Relaxed structures from a DFT study of interstitial O near the interface of amorphous HfO2 on amorphous InGaZnO4

They can include metastable forms and reference structures, such as a clean host or a free molecule. Learned potentials proposed many of the starting structures, and made any amorphous part.

A periodic cell (Ga40Hf80In40O321Zn40), relaxed in HSE06:
521
Lattice="11 11 0 -11 11 0 0 0 26.3517" pbc="T T T"
O -3.091 12.062 0.045
O -4.937 8.418 0.088
O 6.055 8.421 0.113
O 7.902 12.078 0.06
In -9.282 9.327 0.247
In 1.717 9.337 0.227
O 4.351 5.743 0.438
O 4.358 16.737 0.431
O -5.811 11.101 0.483
O 5.194 11.093 0.478
Ga 0.856 4.336 0.722
O -7.568 8.29 0.667
O 3.425 8.295 0.667
Ga 0.859 15.338 0.722
In -1.424 2.123 0.92
O -0.607 5.618 0.871
In -1.436 13.13 0.908
O -0.615 16.608 0.879
Zn -5.777 13.038 1.016
Zn 5.234 13.032 1.009
O 0.195 7.986 1.11
O 0.191 18.976 1.131
O -3.33 9.784 1.5
O 7.666 9.792 1.518
Zn -4.023 7.489 1.572
Zn 6.969 7.478 1.583
O -3.813 5.418 1.677
O -3.816 16.412 1.686
In -6.158 9.569 1.807
In 4.842 9.566 1.811
O 0.747 10.301 1.848
In -1.293 9.549 1.857
O -10.259 10.296 1.86
In -9.114 12.037 1.92
In 1.889 12.037 1.921
In -1.3 20.534 1.874
O 0.756 2.834 1.988
O 1.837 5.366 1.984
Zn -3.732 11.596 2.04
O 0.765 13.84 1.991
O 1.84 16.373 1.977
Zn 7.273 11.598 2.066
Ga -1.999 5.508 2.207
In 3.625 6.612 2.205
O -7.357 13.149 2.214
O 3.649 13.144 2.204
Ga -2.001 16.505 2.218
In 3.634 17.608 2.204
O -2.216 7.448 2.296
O -2.228 18.442 2.313
Ga 0.639 6.769 2.445
O -4.381 13.417 2.375
O 6.614 13.413 2.378
Ga 0.646 17.767 2.466
O -1.759 3.668 2.625
O -1.761 14.663 2.636
O -1.742 11.868 2.655
O 9.258 11.874 2.672
O 5.35 7.747 2.773
O -5.642 7.751 2.763
O -7.792 10.439 2.82
O 3.207 10.436 2.823
Zn 2.952 3.784 2.898
Zn 2.943 14.778 2.878
Zn -4.802 15.211 2.922
Zn 6.205 15.212 2.912
O 1.973 7.821 3.111
O 1.981 18.827 3.11
O -5.14 10.843 3.376
O 5.857 10.835 3.393
O 4.503 15.878 3.444
O 4.504 4.892 3.467
O -0.541 5.925 3.619
Ga -9.364 9.615 3.567
Ga 1.632 9.611 3.564
O -0.539 16.924 3.631
Zn -6.76 11.921 3.713
Zn 4.244 11.923 3.705
In 0.104 3.851 3.79
Zn -2.849 13.444 3.844
Zn 8.169 13.445 3.844
In 0.1 14.845 3.795
O -0.692 9.29 3.912
O -0.709 20.28 3.927
O -9.776 11.592 4.102
O 1.226 11.601 4.095
O -3.342 5.987 4.52
In -1.888 7.596 4.495
O -3.341 16.975 4.537
In -1.892 18.586 4.52
O 1.992 4.011 4.581
In -0.803 11.366 4.584
In 10.196 11.354 4.598
O 1.991 15.007 4.568
In -5.206 7.189 4.729
In 5.791 7.17 4.733
Ga -4.148 10.378 4.822
Ga 6.842 10.362 4.841
O 3.683 6.838 4.938
O 3.684 17.827 4.911
O -3.709 8.648 4.959
O 7.277 8.63 4.98
O -4.226 14.269 5.035
O 6.787 14.265 5.026
O -0.795 2.617 5.169
O 8.179 11.644 5.235
O -2.815 11.662 5.233
O -0.793 13.627 5.192
O -8.937 9.419 5.419
O 2.066 9.422 5.423
O -7.26 12.684 5.402
O 3.75 12.687 5.395
In 3.627 4.84 5.545
In 3.642 15.829 5.514
Ga -3.74 4.811 5.877
Ga -3.749 15.806 5.898
Ga -7.996 8.003 6.099
Ga 3.007 8.014 6.126
In -8.975 11.59 6.09
In 2.028 11.607 6.081
Zn -5.567 13.145 6.066
Zn 5.444 13.145 6.056
O -5.364 5.606 6.277
O -5.025 11.085 6.289
O 5.981 11.07 6.322
O -5.368 16.614 6.303
O -1.076 7.483 6.432
O -0.032 10.723 6.471
O -1.09 18.478 6.466
O -0.038 21.716 6.493
O -6.242 8.463 6.668
O 4.746 8.471 6.726
Zn 0.395 8.771 6.724
Zn 0.387 19.765 6.76
Ga -0.364 3.006 6.922
Ga -0.377 14.021 6.945
Ga -3.269 11.949 7.089
Ga 7.741 11.949 7.083
O 1.823 18.39 7.344
O 0.093 4.724 7.35
O -2.658 4.867 7.371
O 1.818 7.395 7.359
Ga -6.115 10.128 7.433
O 0.057 15.736 7.415
O -2.687 15.879 7.409
Ga -1.212 6.048 7.52
Ga 4.88 10.141 7.47
O 3.289 15.451 7.516
O 1.002 1.89 7.592
O 3.301 4.491 7.561
O 0.994 12.894 7.596
Ga -1.247 17.067 7.585
O -1.804 2.133 7.749
Zn -5.441 6.964 7.693
Zn 5.544 6.96 7.725
O -7.858 10.677 7.695
O 3.143 10.715 7.699
O -4.526 13.223 7.704
O 6.475 13.223 7.698
O -1.814 13.153 7.786
Zn 1.746 16.568 8.038
Zn 1.741 5.579 8.076
O -2.534 10.57 8.062
O 8.452 10.568 8.069
In -0.598 11.341 8.401
In 10.396 11.348 8.429
O -3.821 7.259 8.666
O 7.17 7.287 8.696
O 0.628 9.504 8.796
O 0.601 20.489 8.82
In -3.204 3.438 8.909
In -3.234 14.451 8.928
O -5.208 10.393 8.963
O 5.743 10.415 9.041
Zn 2.034 2.236 9.15
Zn 2.019 13.237 9.161
Ga 4.2 15.518 9.198
O 4.471 17.412 9.173
Ga 4.196 4.519 9.261
O 4.497 6.43 9.252
O -0.669 6.575 9.26
In -3.451 9.171 9.25
In 7.549 9.192 9.273
Ga -8.617 9.972 9.257
Ga 2.388 9.992 9.251
O -0.783 17.617 9.336
Zn -5.53 12.316 9.448
Zn 5.479 12.384 9.445
O -7.062 13.663 9.546
O 3.92 13.682 9.558
Ga -0.053 8.247 9.976
O -7.375 8.882 10.039
O 3.637 8.9 10.018
O -4.899 15.496 9.996
O 6.093 15.462 9.956
O 2.369 16.359 10.048
Ga -0.112 19.284 10.045
O 2.409 5.362 10.101
O -8.885 11.448 10.254
O 2.154 11.454 10.284
O -3.898 12.984 10.309
O 7.148 12.962 10.286
O -0.875 11.841 10.363
O 10.074 11.867 10.384
O -1.886 3.864 10.505
In -4.711 6.575 10.515
In 6.314 6.608 10.547
Ga 3.164 7.115 10.534
O -1.684 8.881 10.5
Ga 3.132 18.096 10.486
O -1.727 19.985 10.583
Ga -1.326 5.593 10.691
O -2.056 14.924 10.688
Ga -1.408 16.655 10.802
O 1.373 2.724 10.944
O 1.344 13.737 10.943
O 1.406 7.865 11.043
O -4.529 8.713 11.041
O 1.373 18.859 11.049
O 6.473 8.781 11.087
Ga 4.904 9.842 11.116
Ga -6.107 9.729 11.223
O -6.046 11.562 11.248
O 5.011 11.674 11.31
In -2.631 11.802 11.325
In 8.309 11.685 11.36
O -2.818 6.28 11.506
Zn -10.371 11.601 11.544
Ga 1.72 4.375 11.629
Zn 0.654 11.577 11.563
In -7.628 12.813 11.561
In 3.361 12.861 11.584
Ga 1.682 15.409 11.581
O -2.845 17.43 11.62
Zn 6.685 14.327 11.69
Zn -4.179 14.415 11.713
O -6.504 6.67 11.753
O 0.01 5.167 11.883
O 4.545 6.716 11.866
O -0.006 16.2 11.904
O 3.508 3.896 12.147
O 3.412 14.929 12.213
In -1.158 3.229 12.445
In -2.326 8.2 12.391
In -2.402 19.447 12.528
O 0.282 9.924 12.573
In -1.112 14.274 12.575
O 0.299 20.946 12.567
O -2.745 10.291 12.733
O 4.24 9.419 12.805
Ga 4.467 5.211 12.891
Ga 1.065 8.303 12.93
O -6.742 9.327 12.912
O -3.06 13.121 12.935
O 7.902 13.179 12.882
Ga 4.408 16.274 12.888
Ga 1.064 19.319 12.938
O 8.086 10.509 12.991
O 6.113 15.504 13.126
O -0.238 1.565 13.175
O -0.229 12.541 13.175
O -4.804 15.534 13.188
O -0.568 7.426 13.32
O -8.359 12.033 13.334
O 2.624 12.026 13.332
O -0.604 18.488 13.348
O 2.025 6.698 13.444
O -3.999 10.486 13.4
Zn 5.542 8.297 13.53
O 2.035 17.725 13.45
O 1.19 3.899 13.595
O 1.077 14.898 13.638
Zn -3.285 5.712 13.693
Zn -3.254 16.832 13.741
O -3.68 7.564 13.752
O 7.246 7.671 13.842
Zn -5.208 8.616 13.806
Zn 10.251 10.72 13.935
O -1.599 4.587 13.969
Zn -0.724 10.709 13.963
O -1.63 15.665 14.025
Hf 0.247 5.693 14.117
Zn -7.746 10.344 14.17
Zn 3.258 10.333 14.15
Hf 0.271 16.763 14.152
Hf 1.405 2.105 14.48
Hf 1.409 13.109 14.49
Hf 7.39 11.981 14.616
O 4.256 5.548 14.713
O 1.841 8.862 14.736
Hf -3.756 12.093 14.743
O 4.283 16.602 14.715
O 1.851 19.879 14.75
O 5.611 13.267 15.09
O -5.448 13.333 15.154
Hf 2.983 7.163 15.266
O -2.118 10.999 15.286
Hf 3.064 18.252 15.278
O 4.719 8.226 15.356
O 8.916 10.884 15.368
Hf 5.627 15.249 15.403
O -6.195 8.323 15.503
O -10.401 11.321 15.496
O 0.606 11.309 15.52
Hf -5.35 15.309 15.46
O -3.66 5.122 15.618
O 6.053 10.845 15.725
O 8.396 13.351 15.708
O -3.673 16.273 15.723
O 1.654 5.684 15.822
O -2.615 13.462 15.787
O 1.689 16.764 15.817
O 0.044 2.797 15.933
O -0.792 5.993 15.891
O -5.025 10.922 15.88
O -8.184 13.63 15.884
O 2.847 13.626 15.87
O -0.763 17.046 15.927
O 0.082 13.783 15.966
O -7.794 10.817 16.076
O 3.294 10.757 16.061
Hf -1.82 4.262 16.176
Hf -1.828 15.338 16.221
Hf -1.078 12.189 16.549
Hf 4.505 12.259 16.542
Hf -1.052 1.153 16.555
Hf -6.556 12.273 16.604
Hf 1.299 9.735 16.701
Hf -9.693 9.778 16.722
Hf 5.851 9.055 16.804
O -3.464 7.847 16.934
O 7.516 8.043 16.962
Hf -5.013 9.13 17.029
O 2.395 7.876 17.138
O -0.207 8.261 17.116
O 2.434 18.902 17.162
O -0.182 19.278 17.153
O 5.381 15.34 17.348
Hf 0.585 6.413 17.43
O -5.634 15.361 17.386
Hf 0.63 17.442 17.444
Hf 1.735 3.358 17.507
Hf 1.731 14.332 17.512
O -0.125 4.353 17.66
O -0.129 15.351 17.673
O -0.677 10.601 17.773
O 10.449 10.62 17.802
O -2.691 4.636 17.946
O 5.098 7.446 17.946
O 5.836 12.505 18.045
O -2.699 15.641 17.994
O -5.839 7.527 18.073
Hf -1.994 8.7 18.13
O -5.152 12.552 18.079
Hf -4.237 6.123 18.173
Hf -4.251 17.139 18.184
Hf -1.949 19.765 18.151
O -1.692 1.978 18.292
O -3.442 10.113 18.316
O -1.706 12.947 18.325
O -7.55 13.305 18.301
O 3.447 13.288 18.282
O -8.826 10.289 18.403
O 2.185 10.276 18.365
O 5.063 9.971 18.503
O 2.091 5.162 18.554
O -6.083 10.069 18.57
O 7.929 10.397 18.552
O 2.095 16.145 18.558
O 1.004 2.009 18.706
O 0.989 12.961 18.694
Hf -7.488 8.548 19.048
Hf 3.536 8.522 19.023
Hf 5.207 14.244 19.161
Hf -5.787 14.259 19.192
O -2.869 18.208 19.235
Hf -1.185 3.75 19.291
O -0.416 6.177 19.322
O -2.867 7.182 19.265
Hf -1.19 14.745 19.309
O -0.413 17.174 19.326
Hf 9.678 11.408 19.645
O -5.18 5.308 19.723
O 1.671 7.783 19.701
Hf -4.727 11.288 19.719
Hf 6.312 11.279 19.748
Hf -1.179 11.405 19.655
Hf 2.571 11.843 19.708
Hf -8.459 11.858 19.72
O -5.157 16.321 19.74
O 1.654 18.789 19.711
O -1.004 9.108 19.91
O -1.015 20.051 19.969
O -4.175 13.543 20.224
O 6.823 13.522 20.181
Hf 1.366 5.778 20.368
O -6.455 12.306 20.406
O 4.558 12.286 20.384
Hf 1.365 16.785 20.37
O -2.379 4.749 20.523
O 3.018 9.934 20.609
O -10.484 11.204 20.648
O -2.355 15.759 20.55
O -1.299 2.193 20.744
O 0.385 4.062 20.735
O -6.761 7.639 20.707
O 4.256 7.615 20.669
O -8.044 9.95 20.659
O -2.866 11.077 20.715
O 0.597 11.185 20.651
O 0.401 15.055 20.725
O -1.252 13.163 20.769
O 4.168 14.841 20.804
O -6.852 14.861 20.814
Hf -1.749 6.627 20.943
O 8.103 11.181 20.916
Hf -1.744 17.663 20.926
Hf 0.803 9.121 21.041
Hf 0.794 20.152 21.059
O 5.993 9.931 21.439
O -8.74 13.03 21.41
O 2.285 13.03 21.389
O -5.006 9.966 21.462
Hf 4.651 5.749 21.608
Hf 4.664 16.739 21.594
O 0.148 7.058 21.743
Hf -3.487 3.564 21.754
Hf -3.497 14.603 21.781
O 0.147 18.04 21.758
Hf 0.364 2.246 21.88
O -3.054 7.832 21.87
Hf 0.404 13.277 21.894
O -3.064 18.833 21.884
O 2.527 5.947 21.983
O 2.533 16.932 21.982
O -4.496 5.235 22.289
Hf -6.819 9.24 22.274
Hf 4.194 9.239 22.259
Hf -3.094 9.788 22.335
Hf 4.13 13.349 22.33
Hf -6.885 13.352 22.339
O -4.514 16.251 22.31
Hf 7.908 9.786 22.386
O -0.908 9.589 22.535
O 2.087 8.699 22.597
O 2.075 19.691 22.624
O -0.92 20.568 22.58
O 4.039 11.239 22.85
O -2.067 5.615 22.854
O -6.97 11.245 22.86
O 6.163 13.442 22.899
O -4.847 13.457 22.916
O -2.077 16.618 22.866
O -5.902 7.408 23.108
O 5.079 7.41 23.102
O -2.273 2.887 23.231
O 4.133 4.306 23.228
O -2.28 13.903 23.241
O 4.148 15.299 23.216
Hf 1.531 6.979 23.45
Hf 1.527 17.962 23.445
O 0.596 0.829 23.464
O 0.399 3.399 23.537
O 0.611 11.841 23.458
O 0.408 14.418 23.545
Hf -3.764 6.749 23.57
Hf -3.759 17.75 23.581
O -2.489 11.144 23.954
O 8.513 11.127 24.013
O -3.732 8.8 24.077
O 7.243 8.791 24.11
Hf -1.312 4.418 24.339
Hf -0.61 10.435 24.349
O -7.747 13.128 24.317
O 3.256 13.129 24.304
Hf 10.398 10.422 24.382
Hf -1.318 15.427 24.352
O -7.032 9.282 24.511
O 3.962 9.286 24.512
O 0.084 6.035 24.575
O -4.879 11.33 24.591
O 6.122 11.331 24.588
Hf -3.668 12.993 24.567
Hf 7.337 12.993 24.569
O 0.084 17.032 24.592
O 2.944 6.362 24.701
O 2.949 17.348 24.694
O -5.114 5.862 24.895
O 0.617 8.646 24.876
Hf -6.875 11.254 24.883
Hf 4.127 11.255 24.875
O -5.116 16.872 24.905
O 0.614 19.642 24.904
Hf 1.195 2.069 25.007
Hf 1.2 13.066 25.015
Hf 3.978 4.372 25.188
O -2.51 6.393 25.242
Hf 3.982 15.366 25.178
Hf -6.431 7.43 25.322
Hf 4.569 7.44 25.327
O -2.509 17.379 25.256
O -2.795 3.638 25.549
O -2.789 14.626 25.573
Hf -0.844 7.292 25.843
Hf -3.72 10.026 25.767
Hf 7.276 10.038 25.79
O -5.464 14.106 25.772
O 5.539 14.098 25.761
O -0.195 0.801 25.932
O -0.287 3.333 25.939
O -1.694 9.265 25.859
O -0.202 11.796 25.913
O -0.281 14.33 25.943
Hf -0.844 18.286 25.862
O -1.7 20.254 25.889
O 2.233 3.706 26.004
O 2.239 14.702 26.006
O -8.62 11.383 26.129
O 2.381 11.393 26.122
Zn -4.19 4.803 26.242
Zn -4.188 15.801 26.247
